Relaxed surfaces of NdGaSb2 (I-42d)

Miller indices refer to the conventional cell with roughly a = 4.4 Å, c = 45.3 Å. A slab's termination, or an adsorbate's site, needn't be the most stable one. Unless it was free, the lattice is the bulk crystal's, which may come from another functional.

A (001) slab (4 Ga, 4 Nd and 8 Sb atoms), relaxed in RPBE with the first 11 atoms held:
16
Lattice="4.4099 0 0 0 4.4099 0 0 0 35.9054" pbc="T T F"
Ga 3.307 0.703 10.917
Ga 1.102 3.706 10.917
Sb 0 2.205 13.005
Nd 2.205 0 14.073
Sb 0 0 16.659
Sb 2.205 2.205 16.659
Nd 0 2.205 19.246
Sb 2.205 0 20.314
Ga 0.703 1.102 22.402
Ga 3.706 3.307 22.402
Sb 2.205 2.205 24.491
Nd 0 0 8.128
Sb 2.205 2.205 8.34
Nd 0 0 25.535
Sb 0 2.205 28.069
Sb 2.205 0 28.333

A (001) slab (4 Ga, 4 Nd and 8 Sb atoms), relaxed in RPBE with the first 12 atoms held:
16
Lattice="4.4099 0 0 0 4.4099 0 0 0 35.9054" pbc="T T F"
Sb 2.205 0 6.323
Sb 0 2.205 6.587
Nd 0 0 9.12
Sb 2.205 2.205 10.164
Ga 0.703 1.102 12.253
Ga 3.706 3.307 12.253
Sb 2.205 0 14.342
Nd 0 2.205 15.409
Sb 0 0 17.996
Sb 2.205 2.205 17.996
Nd 2.205 0 20.582
Sb 0 2.205 21.65
Ga 3.272 0.727 23.726
Ga 1.138 3.683 23.726
Sb 2.205 2.205 26.312
Nd 0 0 26.495

A (001) slab with CO added as an adsorbate (1 C, 8 Ga, 8 Nd, 1 O and 16 Sb atoms), relaxed in RPBE with the first 24 atoms held:
34
Lattice="4.4099 4.4099 0 -4.4099 4.4099 0 0 0 35.9054" pbc="T T F"
Sb -2.205 4.41 6.323
Sb 2.205 4.41 6.323
Sb 0 2.205 6.587
Sb 0 6.615 6.587
Nd 0 0 9.12
Nd 0 4.41 9.12
Sb -2.205 2.205 10.164
Sb 2.205 2.205 10.164
Ga 0.703 1.102 12.253
Ga -0.703 3.307 12.253
Ga 0.703 5.512 12.253
Ga -0.703 7.717 12.253
Sb -2.205 4.41 14.342
Sb 2.205 4.41 14.342
Nd 0 2.205 15.409
Nd 0 6.615 15.409
Sb 0 0 17.996
Sb -2.205 2.205 17.996
Sb 2.205 2.205 17.996
Sb 0 4.41 17.996
Nd -2.205 4.41 20.582
Nd 2.205 4.41 20.582
Sb 0 2.205 21.65
Sb 0 6.615 21.65
Ga -3.338 3.74 23.7
Ga 1.103 3.693 23.717
Ga -1.114 5.056 23.7
Ga 3.256 5.102 23.707
Sb -2.146 2.371 25.921
Sb -2.197 6.488 25.909
Nd 4.213 4.403 26.725
Nd 0.243 4.465 26.75
C 2.367 3.951 28.303
O 1.362 3.873 28.986

A (001) slab (8 Ga, 8 Nd and 16 Sb atoms), relaxed in RPBE with the first 24 atoms held:
32
Lattice="4.4099 4.4099 0 -4.4099 4.4099 0 0 0 35.9054" pbc="T T F"
Sb -2.205 4.41 6.323
Sb 2.205 4.41 6.323
Sb 0 2.205 6.587
Sb 0 6.615 6.587
Nd 0 0 9.12
Nd 0 4.41 9.12
Sb -2.205 2.205 10.164
Sb 2.205 2.205 10.164
Ga 0.703 1.102 12.253
Ga -0.703 3.307 12.253
Ga 0.703 5.512 12.253
Ga -0.703 7.717 12.253
Sb -2.205 4.41 14.342
Sb 2.205 4.41 14.342
Nd 0 2.205 15.409
Nd 0 6.615 15.409
Sb 0 0 17.996
Sb -2.205 2.205 17.996
Sb 2.205 2.205 17.996
Sb 0 4.41 17.996
Nd -2.205 4.41 20.582
Nd 2.205 4.41 20.582
Sb 0 2.205 21.65
Sb 0 6.615 21.65
Ga -3.188 3.851 23.662
Ga 3.187 4.965 23.663
Ga 1.018 3.406 23.93
Ga -1.014 5.403 23.926
Sb 2.204 6.606 25.93
Nd -0.001 8.809 26.555
Nd -0.006 4.406 26.726
Sb 2.198 2.2 27.394
